Relaxed surfaces of Mn5Ir4AsNa (P4/nmm)

Miller indices refer to the conventional cell with roughly a = 3.9 Å, c = 43.3 Å. A slab's termination, or an adsorbate's site, needn't be the most stable one. Unless it was free, the lattice is the bulk crystal's, which may come from another functional.

A (001) slab (4 As, 16 Ir, 20 Mn and 4 Na atoms), relaxed in r2SCAN with the first 35 atoms held:
44
Lattice="3.9156 0 0 0 3.9156 0 0 0 56.0141" pbc="T T F"
Ir 1.958 0 11.797
Ir 0 1.958 11.815
Mn 0 0 13.616
Mn 1.958 1.958 13.616
Ir 1.958 0 15.399
Ir 0 1.958 15.394
Mn 0 0 17.183
Mn 1.958 1.958 17.183
Ir 1.958 0 18.969
Ir 0 1.958 18.969
Mn 0 0 20.756
Mn 1.958 1.958 20.756
Ir 1.958 0 22.543
Ir 0 1.958 22.543
Mn 0 0 24.33
Mn 1.958 1.958 24.33
Ir 1.958 0 26.117
Ir 0 1.958 26.117
Mn 0 0 27.904
Mn 1.958 1.958 27.904
Ir 1.958 0 29.691
Ir 0 1.958 29.691
Mn 0 0 31.476
Mn 1.958 1.958 31.476
Ir 1.958 0 33.266
Ir 0 1.958 33.261
Mn 0 0 35.044
Mn 1.958 1.958 35.044
Ir 1.958 0 36.845
Ir 0 1.958 36.863
Mn 0 0 38.606
Mn 1.958 1.958 38.606
As 0 1.958 40.247
Na 1.958 0 41.25
Na 0 1.958 43.348
Na 0 1.958 7.436
As 1.958 0 8.405
Mn 0 0 10.055
Mn 1.958 1.958 10.055
As 1.958 0 44.393
Mn 0 0 45.98
Mn 1.958 1.958 45.98
As 0 1.958 47.577
Na 1.958 0 48.585

A (100) slab (12 As, 48 Ir, 60 Mn and 12 Na atoms), relaxed in r2SCAN:
132
Lattice="3.9156 0 0 0 43.2927 0 0 0 24.6089" pbc="T T F"
Na 1.958 26.227 6.944
Mn 0 29.423 6.971
As 1.958 23.212 7.119
Mn 0 21.771 7.231
Ir 1.958 31.053 7.247
Mn 0 32.76 7.177
Na 1.958 18.658 7.306
Mn 0 36.263 7.257
Mn 0 39.824 7.314
Mn 0 0.093 7.386
As 1.958 15.619 7.366
Ir 1.958 34.473 7.359
Ir 1.958 38.033 7.426
Mn 0 3.66 7.458
Mn 0 7.235 7.536
Mn 0 14.129 7.542
Ir 1.958 41.602 7.494
Ir 1.958 1.871 7.562
Ir 1.958 5.443 7.635
Mn 0 10.743 7.587
Ir 1.958 9.008 7.721
Ir 1.958 12.462 7.774
As 0 27.427 8.835
Mn 1.958 29.088 8.95
As 0 20.014 9.118
Mn 1.958 21.647 9.152
Na 0 24.268 9.158
Ir 0 30.861 9.162
Mn 1.958 32.673 9.223
Ir 0 34.449 9.234
Mn 1.958 36.229 9.264
Ir 0 38.009 9.288
Mn 1.958 39.786 9.326
Mn 1.958 0.054 9.395
Ir 0 1.836 9.422
Na 0 16.782 9.404
Ir 0 41.565 9.356
Mn 1.958 3.62 9.458
Ir 0 5.406 9.492
Mn 1.958 7.188 9.537
Ir 0 8.973 9.585
Mn 1.958 10.748 9.643
Ir 0 12.542 9.644
Mn 1.958 14.302 9.583
Na 1.958 26.398 10.969
Mn 0 28.997 10.993
Ir 1.958 30.773 11.064
Mn 0 32.601 11.131
Mn 0 21.566 11.236
As 1.958 23.164 11.248
Ir 1.958 34.408 11.177
Mn 0 36.192 11.19
Ir 1.958 37.972 11.245
Mn 0 0.017 11.325
Na 1.958 19.016 11.337
Mn 0 39.751 11.259
Ir 1.958 41.529 11.311
Ir 1.958 1.8 11.374
Mn 0 3.58 11.39
Ir 1.958 5.362 11.443
Mn 0 7.143 11.466
Ir 1.958 8.932 11.525
Mn 0 10.736 11.567
Ir 1.958 12.558 11.597
Mn 0 14.302 11.599
As 1.958 15.944 11.593
As 0 27.348 13.013
Mn 1.958 28.99 13.008
Ir 0 30.734 13.009
Mn 1.958 32.556 13.04
Ir 0 34.359 13.082
Mn 1.958 36.148 13.142
Ir 0 37.93 13.165
Mn 1.958 39.712 13.218
Ir 0 41.492 13.233
Ir 0 1.762 13.297
Mn 1.958 3.541 13.348
Na 0 24.277 13.269
Mn 1.958 43.275 13.282
Ir 0 5.319 13.362
Mn 1.958 7.1 13.417
Ir 0 8.884 13.43
As 0 20.128 13.358
Mn 1.958 21.726 13.37
Mn 1.958 10.691 13.476
Ir 0 12.519 13.543
Mn 1.958 14.295 13.613
Na 0 16.894 13.638
Mn 0 28.99 15.024
Ir 1.958 30.75 14.962
Mn 0 32.543 14.964
Ir 1.958 34.318 15.022
Mn 0 36.104 15.071
Ir 1.958 37.885 15.115
Mn 0 39.672 15.149
Na 1.958 26.509 15.202
Ir 1.958 41.456 15.185
Mn 0 43.238 15.213
Ir 1.958 1.727 15.252
Mn 0 3.506 15.281
Ir 1.958 5.283 15.32
Mn 0 7.064 15.343
Ir 1.958 8.843 15.373
Mn 0 10.619 15.384
Ir 1.958 12.431 15.444
Na 1.958 19.025 15.448
Mn 0 21.646 15.454
As 1.958 23.279 15.488
Mn 0 14.204 15.657
As 1.958 15.866 15.771
Ir 0 30.83 16.832
Ir 0 34.283 16.886
Mn 1.958 32.548 17.019
Ir 0 37.848 16.972
Ir 0 41.421 17.046
Ir 0 1.69 17.113
Mn 1.958 29.162 17.065
Mn 1.958 36.057 17.071
Mn 1.958 39.631 17.15
Ir 0 5.259 17.181
Ir 0 8.82 17.248
As 0 27.673 17.24
Mn 1.958 43.199 17.221
Mn 1.958 3.469 17.293
Na 0 24.634 17.301
Mn 1.958 7.03 17.351
Mn 1.958 10.533 17.43
Ir 0 12.24 17.36
Mn 1.958 21.522 17.375
As 0 20.08 17.487
Mn 1.958 13.869 17.635
Na 0 17.065 17.662

A (101) slab (12 As, 48 Ir, 60 Mn and 12 Na atoms), relaxed in r2SCAN with the first 54 atoms held:
132
Lattice="3.9156 0 0 0 43.4694 0 0 0 27.6173" pbc="T T F"
Mn 1.958 6.588 11.528
Mn 0 28.546 11.548
Ir 0 8.371 11.689
Ir 1.958 30.3 11.706
Mn 1.958 10.142 11.849
Mn 0 32.093 11.869
Ir 0 11.935 12.011
Ir 1.958 33.864 12.029
Mn 1.958 13.689 12.17
Mn 0 35.647 12.19
Na 0 16.322 12.408
Ir 1.958 37.425 12.351
Mn 0 39.205 12.512
As 0 19.447 12.691
Ir 1.958 40.984 12.673
Mn 1.958 21.029 12.834
Mn 0 42.764 12.834
Ir 1.958 1.075 12.995
Na 0 23.646 13.07
Mn 0 2.854 13.156
Ir 1.958 4.634 13.317
As 0 26.735 13.35
Mn 0 6.412 13.477
Mn 1.958 28.37 13.498
Ir 1.958 8.189 13.638
Ir 0 30.106 13.655
Mn 0 9.965 13.799
Mn 1.958 31.917 13.818
Ir 1.958 11.776 13.963
Ir 0 33.693 13.979
Mn 0 13.513 14.12
Mn 1.958 35.47 14.14
As 1.958 15.147 14.268
Ir 0 37.248 14.301
Na 1.958 18.236 14.547
Mn 1.958 39.029 14.462
Ir 0 40.808 14.623
Mn 0 20.853 14.784
Mn 1.958 42.588 14.784
Ir 0 0.898 14.945
As 1.958 22.435 14.927
Mn 1.958 2.677 15.105
Na 1.958 25.56 15.209
Ir 0 4.458 15.266
Mn 1.958 6.236 15.427
Mn 0 28.193 15.447
Ir 0 8.018 15.588
Ir 1.958 29.948 15.606
Mn 1.958 9.789 15.749
Mn 0 31.741 15.768
Ir 0 11.582 15.911
Ir 1.958 33.512 15.928
Mn 1.958 13.336 16.069
Mn 0 35.294 16.09
Na 1.958 27.003 6.914
Mn 0 29.331 7.474
Ir 1.958 30.85 7.888
Mn 0 32.549 7.919
Ir 1.958 34.234 8.23
Mn 0 36.019 8.264
As 0 19.994 8.381
Ir 1.958 37.768 8.561
Mn 0 39.562 8.586
Mn 1.958 21.32 8.809
Ir 1.958 41.327 8.887
Mn 0 43.118 8.912
Na 0 24.035 9.127
As 0 27.145 9.144
Ir 1.958 1.415 9.209
Mn 0 3.203 9.234
Na 1.958 17.976 9.186
Ir 1.958 4.964 9.526
Mn 0 6.759 9.546
Mn 1.958 28.788 9.473
Ir 1.958 8.52 9.838
Mn 0 10.298 9.839
Ir 0 30.507 9.806
Mn 1.958 32.304 9.964
Mn 0 13.699 10.114
As 1.958 15.144 10.069
Ir 0 34.063 10.105
Ir 1.958 12.049 10.159
Mn 1.958 35.833 10.264
Ir 0 37.605 10.418
Mn 1.958 39.38 10.581
Mn 0 21.074 10.732
Ir 0 41.158 10.741
As 1.958 22.763 10.882
Mn 1.958 42.938 10.904
Ir 0 1.248 11.063
Mn 1.958 3.027 11.225
Na 1.958 25.973 11.179
Ir 0 4.808 11.383
Ir 1.958 37.075 16.234
Na 0 15.91 16.438
Mn 0 38.855 16.392
Ir 1.958 40.634 16.554
As 0 19.119 16.735
Mn 0 42.414 16.714
Ir 1.958 0.725 16.877
Mn 1.958 20.809 16.886
Mn 0 2.503 17.036
Ir 1.958 4.278 17.199
Mn 0 6.049 17.353
Ir 1.958 7.819 17.512
As 0 26.739 17.548
Mn 1.958 28.183 17.503
Ir 0 29.834 17.458
Mn 0 9.578 17.653
Ir 1.958 11.376 17.811
Mn 1.958 31.585 17.778
Ir 0 33.363 17.78
Mn 0 13.094 18.144
Mn 1.958 35.124 18.071
Ir 0 36.918 18.091
Na 0 23.906 18.431
Mn 1.958 38.679 18.383
Ir 0 40.467 18.408
As 1.958 14.737 18.474
Na 1.958 17.847 18.49
Ir 0 0.556 18.73
Mn 1.958 42.234 18.705
Mn 0 20.562 18.808
Mn 1.958 2.321 19.031
Ir 0 4.115 19.056
As 1.958 21.889 19.236
Mn 1.958 5.863 19.354
Ir 0 7.648 19.387
Mn 1.958 9.333 19.698
Ir 0 11.032 19.73
Mn 1.958 12.551 20.143
Na 0 14.879 20.704

A (102) slab (12 As, 48 Ir, 60 Mn and 12 Na atoms), relaxed in r2SCAN with the first 76 atoms held:
132
Lattice="3.9156 0 0 0 43.9953 0 0 0 30.1192" pbc="T T F"
Ir 0 7.051 11.834
Ir 0 29.223 11.866
Ir 1.958 40.146 11.852
Mn 1.958 8.801 12.15
Mn 0 19.907 12.17
Mn 1.958 31.013 12.189
Mn 0 41.904 12.17
Ir 0 10.572 12.471
As 1.958 21.47 12.453
Ir 0 32.767 12.507
Ir 1.958 43.663 12.488
Mn 0 1.426 12.806
Mn 1.958 12.306 12.784
Mn 1.958 34.524 12.824
Na 1.958 24.558 13.011
Ir 1.958 3.185 13.124
Ir 0 36.28 13.142
Na 0 14.907 13.255
Mn 0 4.941 13.442
Mn 0 27.159 13.482
Mn 1.958 38.039 13.46
Ir 1.958 6.698 13.76
As 0 17.995 13.814
Ir 1.958 28.893 13.795
Ir 0 39.797 13.778
Mn 0 8.452 14.077
Mn 1.958 19.558 14.096
Mn 0 30.664 14.116
Mn 1.958 41.556 14.096
Ir 1.958 10.242 14.401
Ir 1.958 32.414 14.432
Ir 0 43.314 14.414
Na 0 22.144 14.564
Mn 1.958 1.077 14.732
Mn 0 11.957 14.711
Mn 0 34.175 14.751
As 1.958 13.572 15.003
Ir 0 2.836 15.051
As 0 25.196 15.116
Ir 1.958 35.932 15.069
Mn 1.958 4.593 15.368
Mn 1.958 26.811 15.408
Mn 0 37.691 15.387
Na 1.958 16.624 15.555
Ir 0 6.354 15.687
Ir 0 28.526 15.719
Ir 1.958 39.449 15.705
Mn 1.958 8.104 16.003
Mn 0 19.21 16.023
Mn 1.958 30.316 16.042
Mn 0 41.207 16.023
Ir 0 9.875 16.324
As 1.958 20.773 16.306
Ir 1.958 42.966 16.341
Ir 0 32.07 16.36
Mn 1.958 11.609 16.637
Mn 0 0.729 16.659
Mn 1.958 33.827 16.677
Na 1.958 23.861 16.864
Ir 1.958 2.488 16.977
Ir 0 35.583 16.995
Na 0 14.21 17.108
Mn 0 4.244 17.295
Mn 0 26.462 17.335
Mn 1.958 37.342 17.313
Ir 1.958 6.001 17.613
Ir 1.958 28.196 17.648
Ir 0 39.1 17.631
As 0 17.298 17.667
Mn 0 7.755 17.93
Mn 1.958 18.861 17.949
Mn 1.958 40.859 17.949
Mn 0 29.967 17.969
Ir 1.958 9.545 18.254
Ir 1.958 31.717 18.285
Ir 0 42.617 18.267
As 0 27.581 6.921
Mn 1.958 28.769 7.557
Ir 0 30.179 8.091
Mn 1.958 31.861 8.255
Na 1.958 25.804 8.538
Ir 0 33.474 8.763
Mn 1.958 35.238 8.941
Ir 0 36.963 9.402
Mn 0 27.998 9.518
Mn 1.958 38.738 9.579
As 0 18.957 9.779
Ir 1.958 29.672 9.968
Ir 0 40.472 10.026
Mn 1.958 20.283 10.213
Mn 1.958 42.258 10.207
Mn 0 31.406 10.318
Ir 1.958 33.126 10.607
Ir 0 -0.001 10.659
Mn 1.958 1.782 10.842
Na 0 22.88 10.75
Mn 0 34.88 10.919
As 0 25.892 11.046
Ir 1.958 36.627 11.235
Ir 0 3.522 11.293
Na 1.958 17.43 11.331
Mn 1.958 5.302 11.472
Mn 1.958 27.503 11.484
Mn 0 38.388 11.551
Mn 1.958 0.38 18.568
Mn 0 11.265 18.635
Mn 0 33.466 18.647
Na 0 21.339 18.788
Ir 1.958 35.246 18.826
Ir 0 2.141 18.884
As 1.958 12.876 19.073
Mn 1.958 3.888 19.2
Mn 0 36.986 19.277
Na 1.958 15.889 19.369
Ir 0 5.642 19.513
Ir 1.958 38.769 19.46
Mn 1.958 7.362 19.802
Mn 0 18.485 19.906
Mn 0 40.505 19.913
Ir 1.958 42.291 20.093
Ir 0 9.096 20.151
As 1.958 19.811 20.34
Mn 0 0.03 20.54
Mn 1.958 10.77 20.602
Ir 1.958 1.805 20.717
Mn 0 3.53 21.178
Ir 1.958 5.294 21.356
Na 0 12.965 21.581
Mn 0 6.908 21.864
Ir 1.958 8.589 22.028
Mn 0 10 22.562
As 1.958 11.187 23.198

A (103) slab (12 As, 48 Ir, 60 Mn and 12 Na atoms, net moment 0.1 μB), relaxed in r2SCAN with the first 50 atoms held:
132
Lattice="3.9156 0 0 0 44.8581 0 0 0 26.2154" pbc="T T F"
Mn 1.958 5.359 11.211
Mn 0 12.753 11.189
Mn 1.958 20.378 11.229
Mn 1.958 35.398 11.248
Mn 0 42.807 11.229
Mn 0 28.004 11.27
As 1.958 14.337 11.619
Ir 0 7.086 11.68
Ir 1.958 29.704 11.731
Ir 0 37.121 11.715
Ir 1.958 44.532 11.697
Na 0 22.915 11.918
Mn 1.958 8.802 12.146
Mn 0 1.398 12.165
Mn 0 31.442 12.203
Mn 1.958 38.846 12.183
Na 1.958 17.33 12.431
Ir 1.958 3.123 12.633
Ir 0 10.54 12.617
As 0 25.907 12.73
Ir 1.958 33.158 12.668
Ir 0 40.57 12.651
Mn 0 4.846 13.101
Mn 1.958 12.24 13.078
Mn 0 19.866 13.119
Mn 0 34.885 13.137
Mn 1.958 42.295 13.119
Mn 1.958 27.491 13.159
As 1.958 21.399 13.535
Ir 1.958 6.569 13.568
Ir 0 29.174 13.616
Ir 1.958 36.608 13.604
Ir 0 44.019 13.587
Na 0 14.791 13.771
Mn 0 8.29 14.035
Mn 1.958 0.886 14.055
Mn 1.958 30.929 14.092
Mn 0 38.333 14.073
Na 1.958 24.427 14.357
Ir 0 2.611 14.523
Ir 1.958 10.045 14.511
Ir 1.958 40.058 14.54
As 0 17.82 14.592
Ir 0 32.65 14.559
Mn 1.958 4.334 14.99
Mn 0 11.727 14.968
Mn 1.958 19.353 15.008
Mn 0 26.979 15.049
Mn 1.958 34.372 15.026
Mn 0 41.782 15.008
Mn 0 13.63 7.422
Mn 0 29.318 7.438
Mn 1.958 6.378 7.49
As 1.958 15.178 7.594
Ir 0 8.07 8.007
Ir 1.958 0.764 8.111
Na 0 24.151 8.086
Ir 1.958 30.866 8.076
Ir 0 38.213 8.137
Mn 1.958 9.82 8.333
Mn 0 2.415 8.421
Mn 0 32.522 8.392
Mn 1.958 39.872 8.441
Na 1.958 18.033 8.459
As 0 27.037 8.79
Ir 1.958 4.117 8.912
Ir 0 11.491 8.895
Ir 1.958 34.118 8.982
Ir 0 41.525 8.983
Mn 1.958 13.196 9.214
Mn 0 5.833 9.309
Mn 0 21.022 9.346
Mn 1.958 28.561 9.296
Mn 0 35.88 9.299
Mn 1.958 43.294 9.274
As 1.958 22.479 9.559
Ir 0 0.141 9.809
Ir 1.958 7.571 9.806
Na 0 15.692 9.835
Ir 1.958 37.577 9.82
Ir 0 30.222 9.895
Mn 1.958 1.889 10.327
Mn 0 9.284 10.297
Mn 0 39.348 10.345
Mn 1.958 31.967 10.376
Na 1.958 25.55 10.492
As 0 18.875 10.645
Ir 1.958 11.064 10.729
Ir 0 3.66 10.758
Ir 0 33.693 10.812
Ir 1.958 41.112 10.801
Ir 0 6.024 15.418
As 1.958 13.281 15.548
Ir 1.958 28.672 15.504
Ir 0 36.089 15.494
Ir 1.958 43.479 15.461
Na 0 21.827 15.834
Mn 0 0.395 15.891
Mn 1.958 7.763 15.862
Mn 0 30.44 15.937
Mn 1.958 37.843 15.918
Na 1.958 16.239 16.315
Ir 1.958 2.142 16.413
Ir 0 9.496 16.404
Ir 1.958 32.17 16.434
Ir 0 39.564 16.409
As 0 24.985 16.787
Mn 1.958 11.105 16.925
Mn 0 33.908 16.932
Mn 1.958 41.305 16.917
Mn 0 3.841 16.951
Mn 0 18.737 17.007
Mn 1.958 26.554 17.065
Ir 1.958 5.596 17.243
Ir 0 28.292 17.299
Ir 1.958 35.625 17.33
Ir 0 43.029 17.304
As 1.958 20.261 17.454
Mn 0 7.206 17.799
Mn 1.958 44.723 17.798
Na 0 13.751 17.876
Mn 1.958 29.931 17.91
Mn 0 37.319 17.876
Ir 0 1.511 18.111
Ir 1.958 8.85 18.1
Na 1.958 23.294 18.217
Ir 0 31.667 18.231
Ir 1.958 39.058 18.205
As 0 16.69 18.567
Mn 1.958 33.375 18.744
Mn 0 40.77 18.719
Mn 1.958 18.135 18.858
